Relaxed structures from a DFT study of Bi on As's site at the Ga core of the 90° Shockley partial in GaAs (F-43m)

They can include metastable forms and reference structures, such as a clean host or a free molecule. Learned potentials proposed many of the starting structures, and made any amorphous part.

The host after the guest has left (288 As and 288 Ga atoms), relaxed in r2SCAN:
576
Lattice="19.6274 -19.6999 0.0151 21.968 19.6999 -0.0305 0 0 16.0337" pbc="T T T"
As 20.424 -16.825 0.041
Ga 22.7 -15.979 0.037
As 15.67 -13.549 0.033
As 22.604 -13.53 0.023
Ga 17.983 -12.72 0.03
Ga 24.873 -12.659 0.011
As 10.983 -10.269 0.035
As 17.962 -10.258 0.016
Ga 13.316 -9.442 0.012
Ga 20.277 -9.435 0.011
As 20.318 -6.976 0
Ga 15.707 -6.162 0
Ga 29.467 -6.237 -0.001
Ga 8.672 -6.05 0.029
As 36.192 -3.737 0.029
As 8.682 -3.538 0.035
Ga 3.832 -2.866 0.038
As 38.165 -0.433 0.019
As 35.425 2.804 0.028
As 7.549 3.059 0.015
Ga 37.727 3.686 0.021
As 16.663 6.134 -0.014
As 30.6 6.094 0.025
As 23.585 6.17 -0.011
Ga 32.941 6.933 0.02
Ga 18.971 6.97 -0.015
Ga 25.924 6.984 -0.004
As 19.007 9.424 -0.006
As 25.969 9.455 0
Ga 14.428 10.228 0.01
Ga 21.312 10.258 -0.008
Ga 28.301 10.286 0.015
As 14.395 12.66 0.047
As 21.284 12.715 -0.004
As 28.307 12.773 0.006
Ga 16.667 13.521 0.003
Ga 23.59 13.541 -0.002
As 23.495 15.999 -0.002
Ga 18.827 16.814 0.005
Ga 31.749 -2.998 0.105
As 3.481 -0.41 0.117
Ga 35.8 0.327 0.087
Ga 1.121 0.421 0.055
Ga 7.532 0.668 0.148
Ga 30.595 3.601 0.061
As 32.222 -0.683 0.429
Ga 10.969 0.646 1.808
As 12.287 -3.651 1.935
As 28.744 -0.478 1.933
As 14.996 -0.405 1.934
Ga 24.319 0.425 1.919
As 16.973 -16.831 2.044
Ga 19.265 -15.991 2.044
As 19.161 -13.537 2.031
As 26.022 -13.438 2.019
Ga 14.463 -12.767 2.039
Ga 21.457 -12.709 2.029
As 14.466 -10.281 2.025
As 21.429 -10.256 2.014
As 28.303 -10.228 1.985
Ga 30.619 -9.482 1.992
Ga 9.817 -9.408 2.038
Ga 16.796 -9.448 2.023
Ga 23.725 -9.42 2.011
As 30.612 -7.064 1.988
As 16.842 -6.977 2.018
As 23.757 -6.973 1.999
As 9.837 -6.907 2.035
Ga 19.176 -6.157 2.006
Ga 26.062 -6.166 1.99
Ga 12.195 -6.124 1.979
As 5.074 -3.651 2.039
As 19.303 -3.696 2.003
As 26.151 -3.717 1.983
Ga 14.679 -2.855 1.98
Ga 21.639 -2.857 1.986
Ga 28.458 -2.93 1.979
Ga 35.098 -2.834 2.042
As 21.953 -0.409 1.969
Ga 17.361 0.412 1.956
Ga 39.294 0.412 2.01
As 4.218 2.896 2.035
As 17.667 2.857 1.977
As 24.629 2.872 1.971
As 10.854 3.037 1.979
Ga 34.175 3.526 2.046
Ga 19.992 3.699 1.976
Ga 27.014 3.658 1.98
Ga 6.433 3.846 2.05
Ga 13.193 3.762 1.975
As 34.101 6.045 2.018
As 27.087 6.133 1.992
As 13.241 6.194 1.984
As 20.11 6.153 1.987
Ga 29.44 6.93 2.034
Ga 15.551 6.973 1.991
Ga 22.429 6.989 1.989
Ga 8.688 7.051 1.961
As 15.568 9.411 2.006
As 22.474 9.448 1.996
As 29.464 9.425 2.018
Ga 17.86 10.249 1.996
Ga 24.794 10.276 1.999
As 17.826 12.696 1.999
As 24.781 12.741 2.002
Ga 20.115 13.527 1.999
Ga 27.103 13.578 2.008
As 20.013 15.976 1.996
Ga 22.293 16.812 1.998
As 21.992 19.27 2.011
Ga 32.889 -6.225 2.08
As 32.859 -3.804 2.128
Ga 7.409 -2.794 2.056
As 34.642 -0.448 2.074
Ga 4.649 0.458 2.108
As 31.721 2.73 2.092
As 7.125 -0.32 2.286
Ga 31.055 0.325 2.267
As 11.691 -0.423 3.842
Ga 27.638 0.39 3.896
Ga 35.959 0.376 3.908
As 20.427 -16.825 4.049
As 15.685 -13.545 4.038
As 22.607 -13.533 4.035
Ga 17.995 -12.719 4.034
Ga 24.883 -12.68 4.044
As 10.979 -10.274 4.038
As 17.972 -10.261 4.022
As 24.856 -10.244 4.017
Ga 27.154 -9.452 3.997
Ga 13.306 -9.422 4.026
Ga 20.284 -9.436 4.018
As 20.325 -6.981 4.006
As 27.159 -7.025 3.993
As 13.336 -6.935 4.013
Ga 29.471 -6.309 3.987
Ga 15.684 -6.127 4.017
Ga 22.635 -6.145 4.001
Ga 8.669 -6.035 4.046
As 29.475 -3.901 3.966
As 15.785 -3.654 4.023
As 22.752 -3.693 3.989
As 36.246 -3.742 4.013
Ga 3.812 -2.88 4.036
Ga 18.156 -2.855 4
Ga 25.068 -2.871 3.982
Ga 11.143 -2.845 3.954
As 18.425 -0.404 4.002
As 25.33 -0.421 3.962
As 38.288 -0.433 4.05
Ga 1.142 0.424 4.026
Ga 14.019 0.429 4.004
Ga 20.803 0.426 3.972
As 28.147 2.818 4.005
As 35.455 2.825 4.043
As 14.262 2.88 3.97
As 21.124 2.873 3.976
As 7.534 3.041 4.048
Ga 16.573 3.696 3.986
Ga 23.471 3.701 3.973
Ga 37.751 3.696 4.016
Ga 9.788 3.896 4.037
As 16.668 6.145 3.995
As 23.584 6.163 3.987
As 9.825 6.3 3.972
Ga 32.94 6.926 4.016
Ga 12.137 7.029 3.994
Ga 18.974 6.973 3.992
Ga 25.922 6.981 3.99
As 19.007 9.423 3.996
As 12.134 9.452 3.992
As 25.966 9.453 4
Ga 14.44 10.226 4.014
Ga 21.31 10.257 4
Ga 28.299 10.287 4.013
As 14.424 12.653 4.038
As 21.28 12.711 4.002
As 28.305 12.775 4.012
Ga 16.694 13.519 4.01
Ga 23.583 13.534 4.004
As 23.48 15.989 4.003
Ga 18.88 16.814 4.013
Ga 22.704 -15.981 4.064
As 8.681 -3.519 4.061
Ga 31.704 -3.03 4.147
As 3.476 -0.421 4.055
Ga 30.589 3.569 4.089
As 30.598 6.072 4.059
Ga 8.07 0.679 4.418
As 31.227 -0.629 4.628
Ga 10.28 0.64 5.496
As 28.906 -0.601 5.728
Ga 28.45 -2.994 5.948
As 34.895 -0.455 5.936
As 19.162 -13.54 6.042
Ga 14.505 -12.721 6.038
Ga 21.459 -12.712 6.042
As 14.486 -10.252 6.025
As 21.43 -10.258 6.024
As 28.303 -10.221 6.006
Ga 30.615 -9.462 6.014
Ga 9.814 -9.413 6.041
Ga 16.812 -9.434 6.022
Ga 23.725 -9.419 6.02
As 16.855 -6.972 6.007
As 23.758 -6.974 6.007
As 30.615 -7.037 6.013
As 9.826 -6.917 6.047
Ga 19.184 -6.152 6.005
Ga 26.065 -6.178 5.997
Ga 12.173 -6.085 6.027
As 5.005 -3.705 6.042
As 19.31 -3.695 5.99
As 26.143 -3.736 5.988
As 12.227 -3.592 6.032
Ga 21.642 -2.856 5.988
Ga 35.112 -2.916 6.01
Ga 14.635 -2.796 6.04
As 21.931 -0.407 5.97
Ga 17.298 0.422 6.034
Ga 24.259 0.441 5.963
Ga 39.379 0.424 6.031
As 17.679 2.865 5.992
As 24.604 2.884 5.984
As 10.931 2.965 5.952
Ga 13.222 3.75 5.989
Ga 20.002 3.696 5.984
Ga 26.975 3.692 5.976
Ga 34.257 3.677 6.039
As 34.152 6.144 6.026
As 13.254 6.186 5.986
As 20.113 6.154 5.995
As 27.071 6.156 6.001
Ga 15.556 6.982 6.004
Ga 22.431 6.979 5.993
Ga 29.423 6.953 6.032
Ga 8.685 7.052 5.995
As 15.576 9.419 6.016
As 22.467 9.436 6.003
As 29.454 9.436 6.022
Ga 17.873 10.242 6.003
Ga 24.784 10.252 6.006
As 17.845 12.683 6.003
As 24.755 12.713 6.01
Ga 20.131 13.529 6.014
Ga 27.069 13.537 6.013
As 20.036 15.979 6.016
Ga 22.317 16.82 6.021
As 22.084 19.285 6.045
As 16.974 -16.831 6.058
Ga 19.268 -15.995 6.06
As 26.029 -13.475 6.052
Ga 32.914 -6.26 6.059
As 32.888 -3.832 6.107
Ga 7.302 -2.819 6.055
As 14.897 -0.338 6.147
Ga 4.465 0.427 6.108
As 31.925 2.802 6.113
As 4.212 2.886 6.055
Ga 6.458 3.789 6.079
As 6.74 -0.406 6.158
Ga 32.63 0.414 6.34
As 10.166 -0.402 7.731
Ga 27.87 0.411 7.829
Ga 10.818 -2.796 7.94
As 25.466 -0.409 7.9
Ga 35.947 0.371 7.939
As 15.677 -13.547 8.047
As 22.616 -13.527 8.047
Ga 17.992 -12.719 8.044
Ga 24.889 -12.656 8.042
As 17.968 -10.259 8.028
As 24.873 -10.216 8.024
Ga 13.311 -9.436 8.028
Ga 20.282 -9.432 8.025
Ga 27.174 -9.403 8.007
As 13.356 -6.959 8.004
As 20.325 -6.974 8.011
As 27.203 -6.964 8.005
Ga 15.702 -6.152 8.01
Ga 29.514 -6.184 8.011
Ga 22.637 -6.137 8.006
As 36.242 -3.782 8.01
As 15.83 -3.693 7.991
As 22.761 -3.681 7.991
As 29.572 -3.733 7.994
Ga 18.187 -2.869 7.995
Ga 25.082 -2.85 7.98
As 18.518 -0.423 7.973
As 38.264 -0.435 8.022
Ga 20.839 0.431 7.97
As 35.448 2.814 8.042
As 7.62 2.889 8.034
As 21.129 2.878 7.992
As 28.179 2.852 7.956
As 14.357 3.007 8.002
Ga 23.468 3.71 7.99
Ga 37.755 3.694 8.036
Ga 9.854 3.805 7.968
Ga 16.64 3.765 7.999
As 30.598 6.093 8.032
As 9.831 6.232 7.976
As 16.708 6.197 8.006
As 23.576 6.165 8.003
Ga 32.936 6.944 8.025
Ga 12.133 7.004 7.989
Ga 19.004 7.005 8.004
Ga 25.912 6.97 8.01
As 12.135 9.428 7.991
As 19.023 9.449 8.013
As 25.946 9.433 8.016
Ga 14.436 10.224 8.023
Ga 28.273 10.25 8.028
Ga 21.325 10.266 8.012
As 21.29 12.718 8.021
As 28.249 12.718 8.023
Ga 16.699 13.482 8.006
Ga 23.592 13.538 8.022
As 23.491 15.992 8.029
Ga 18.869 16.801 8.02
As 20.431 -16.825 8.07
Ga 22.705 -15.983 8.068
As 10.977 -10.262 8.051
Ga 8.594 -6.129 8.052
As 8.508 -3.667 8.063
Ga 3.82 -2.87 8.068
Ga 1.162 0.422 8.115
Ga 7.885 0.408 8.147
Ga 30.597 3.6 8.059
As 14.412 12.655 8.055
Ga 31.892 -3.009 8.17
As 3.493 -0.416 8.165
Ga 13.867 0.628 8.246
As 32.453 -0.621 8.646
Ga 11.645 0.631 9.34
As 34.703 -0.609 9.804
As 12.251 -3.578 9.881
As 28.75 -0.463 9.9
Ga 24.322 0.431 9.922
As 10.966 2.949 9.935
As 19.16 -13.535 10.049
As 26.038 -13.495 10.025
Ga 14.463 -12.768 10.048
Ga 21.457 -12.706 10.042
As 14.467 -10.284 10.033
As 21.431 -10.252 10.028
As 28.299 -10.233 10.002
Ga 16.798 -9.453 10.031
Ga 30.614 -9.49 10.004
Ga 23.727 -9.409 10.022
As 30.607 -7.07 10.004
As 16.848 -6.986 10.017
As 23.762 -6.961 10.011
As 9.833 -6.904 10.047
Ga 19.178 -6.158 10.014
Ga 26.07 -6.152 10.004
Ga 12.182 -6.068 9.972
As 19.312 -3.698 10.001
As 26.16 -3.701 9.988
Ga 35.112 -3.023 10.028
Ga 21.645 -2.852 9.992
Ga 28.471 -2.919 9.99
Ga 14.692 -2.821 9.973
As 15.22 -0.408 9.996
As 21.966 -0.404 9.965
Ga 17.504 0.42 10.004
As 17.712 2.876 10
As 24.627 2.877 9.985
Ga 34.147 3.552 10.034
Ga 20.018 3.71 10.004
Ga 27.011 3.66 9.994
Ga 6.478 3.764 10.005
Ga 13.21 3.838 9.977
As 27.085 6.134 10.007
As 34.094 6.06 10.024
As 20.124 6.164 10.009
As 13.271 6.251 10.007
Ga 29.436 6.936 10.044
Ga 8.686 7.044 9.967
Ga 15.577 7.002 10.011
Ga 22.438 6.991 10.012
As 15.584 9.431 10.025
As 22.474 9.447 10.019
As 29.462 9.427 10.031
Ga 17.875 10.258 10.021
Ga 24.792 10.268 10.022
As 17.834 12.702 10.029
As 24.77 12.73 10.029
Ga 20.123 13.529 10.026
Ga 27.087 13.561 10.035
As 20.016 15.98 10.032
Ga 22.297 16.815 10.032
As 16.978 -16.827 10.066
Ga 19.271 -15.988 10.066
Ga 9.816 -9.401 10.057
Ga 32.899 -6.298 10.102
As 5.042 -3.674 10.073
Ga 7.355 -2.796 10.114
Ga 4.673 0.437 10.147
Ga 39.283 0.419 10.053
As 31.696 2.762 10.116
As 4.233 2.878 10.052
As 21.984 19.272 10.057
As 32.862 -3.878 10.197
As 7.055 -0.339 10.306
Ga 31.022 0.369 10.343
As 11.782 -0.358 11.653
Ga 11.207 -2.755 11.939
Ga 27.652 0.384 11.904
Ga 9.837 3.85 11.938
As 22.604 -13.535 12.047
Ga 17.983 -12.727 12.049
Ga 24.882 -12.687 12.022
As 17.964 -10.267 12.036
As 24.852 -10.25 12.021
Ga 27.15 -9.457 12.01
Ga 13.307 -9.42 12.026
Ga 20.277 -9.439 12.03
As 20.32 -6.982 12.018
As 27.151 -7.03 12.008
As 13.342 -6.934 11.991
Ga 29.464 -6.322 12.007
Ga 15.696 -6.147 12.016
Ga 22.631 -6.143 12.012
As 29.453 -3.913 11.98
As 15.816 -3.684 11.994
As 22.748 -3.689 11.998
Ga 18.184 -2.864 12.004
Ga 25.064 -2.865 11.989
As 18.55 -0.42 12.028
As 25.334 -0.414 11.968
As 38.077 -0.434 11.989
Ga 14.086 0.398 11.973
Ga 20.887 0.426 12.003
Ga 35.675 0.39 11.998
As 28.142 2.819 12.021
As 35.404 2.843 12.033
As 14.281 2.873 11.959
As 21.144 2.878 12.005
As 7.576 3.003 12.037
Ga 16.577 3.696 11.995
Ga 23.485 3.706 11.999
Ga 37.738 3.681 12.027
As 16.679 6.148 12.013
As 23.593 6.167 12.01
As 9.837 6.266 11.959
Ga 32.936 6.929 12.036
Ga 12.134 7.038 12.002
Ga 18.98 6.978 12.013
Ga 25.93 6.983 12.012
As 19.01 9.43 12.023
As 12.129 9.456 12.011
As 25.974 9.455 12.021
Ga 14.442 10.206 12.037
Ga 21.313 10.259 12.024
Ga 28.307 10.293 12.031
As 21.279 12.714 12.032
As 28.319 12.783 12.03
Ga 16.684 13.506 12.04
Ga 23.583 13.535 12.031
As 23.479 15.99 12.038
Ga 18.842 16.816 12.027
As 20.429 -16.826 12.07
Ga 22.706 -15.984 12.058
As 15.666 -13.557 12.052
As 10.98 -10.271 12.054
Ga 8.685 -6.014 12.059
As 36.217 -3.748 12.074
As 8.724 -3.496 12.068
Ga 3.811 -2.878 12.071
As 3.469 -0.42 12.093
Ga 1.129 0.419 12.076
Ga 30.566 3.609 12.114
As 30.588 6.097 12.074
As 14.422 12.626 12.073
Ga 31.675 -3.044 12.186
Ga 8.125 0.632 12.376
As 31.139 -0.642 12.606
Ga 10.404 0.66 13.37
As 28.866 -0.634 13.755
As 10.921 2.991 13.925
Ga 13.213 3.752 13.95
As 26.022 -13.451 14.042
Ga 21.447 -12.717 14.049
As 14.482 -10.252 14.034
As 21.418 -10.263 14.039
As 28.3 -10.242 14.015
Ga 30.607 -9.473 14.032
Ga 16.809 -9.438 14.039
Ga 23.715 -9.43 14.025
As 30.595 -7.054 14.035
As 16.854 -6.976 14.022
As 23.742 -6.984 14.019
Ga 19.184 -6.157 14.023
Ga 26.048 -6.192 14.012
Ga 12.202 -6.11 14.014
As 19.315 -3.7 14.01
As 26.108 -3.749 13.999
As 12.296 -3.633 13.983
Ga 28.412 -3.032 13.969
Ga 14.692 -2.868 14.015
Ga 21.649 -2.858 14.01
As 34.716 -0.45 14.043
As 15.058 -0.424 14.031
As 21.966 -0.411 14.016
Ga 17.41 0.416 14.023
Ga 24.294 0.436 13.999
Ga 39.215 0.407 14.026
As 17.677 2.863 14.007
As 24.614 2.882 14.01
Ga 20.004 3.698 14.009
Ga 26.981 3.689 14.005
Ga 6.442 3.828 14.005
As 34.146 6.137 14.041
As 13.253 6.187 13.993
As 20.115 6.153 14.015
As 27.078 6.155 14.023
Ga 8.693 7.03 13.977
Ga 15.555 6.976 14.017
Ga 22.435 6.982 14.015
As 15.573 9.412 14.043
As 22.474 9.44 14.023
As 29.462 9.447 14.043
Ga 17.864 10.248 14.027
Ga 24.795 10.262 14.026
As 17.828 12.694 14.041
As 24.773 12.724 14.03
Ga 20.113 13.539 14.031
Ga 27.093 13.553 14.032
As 20.006 15.994 14.036
Ga 22.29 16.826 14.036
As 21.969 19.284 14.037
As 16.947 -16.833 14.07
Ga 19.252 -16.002 14.068
As 19.147 -13.546 14.058
Ga 14.498 -12.723 14.057
Ga 9.822 -9.408 14.062
As 9.848 -6.906 14.055
Ga 32.892 -6.277 14.08
As 32.838 -3.861 14.137
As 5.051 -3.685 14.065
Ga 35.04 -2.901 14.064
Ga 7.376 -2.833 14.081
Ga 4.491 0.439 14.12
As 31.882 2.835 14.117
As 4.215 2.893 14.056
Ga 34.222 3.667 14.074
Ga 29.425 6.963 14.062
As 6.821 -0.399 14.17
Ga 32.386 0.425 14.368
As 11.334 -0.312 15.662
As 25.486 -0.42 15.94
Ga 27.894 0.397 15.882
Ga 9.849 3.817 15.94
As 24.854 -10.227 16.034
Ga 27.157 -9.438 16.017
As 13.362 -6.967 16.019
As 27.165 -7.007 16.019
Ga 22.633 -6.146 16.027
As 29.483 -3.815 16.008
As 15.835 -3.702 16.021
As 22.756 -3.688 16.018
Ga 18.191 -2.878 16.019
Ga 25.079 -2.859 16.009
Ga 11.107 -2.775 15.974
As 18.51 -0.43 16.018
Ga 20.841 0.425 16.009
Ga 13.841 0.45 15.95
As 28.183 2.844 15.983
As 14.225 2.887 15.988
As 21.129 2.874 16.013
Ga 16.558 3.682 16.009
Ga 23.472 3.712 16.013
As 9.821 6.239 15.988
Ga 12.131 6.995 15.999
As 12.13 9.42 16.011
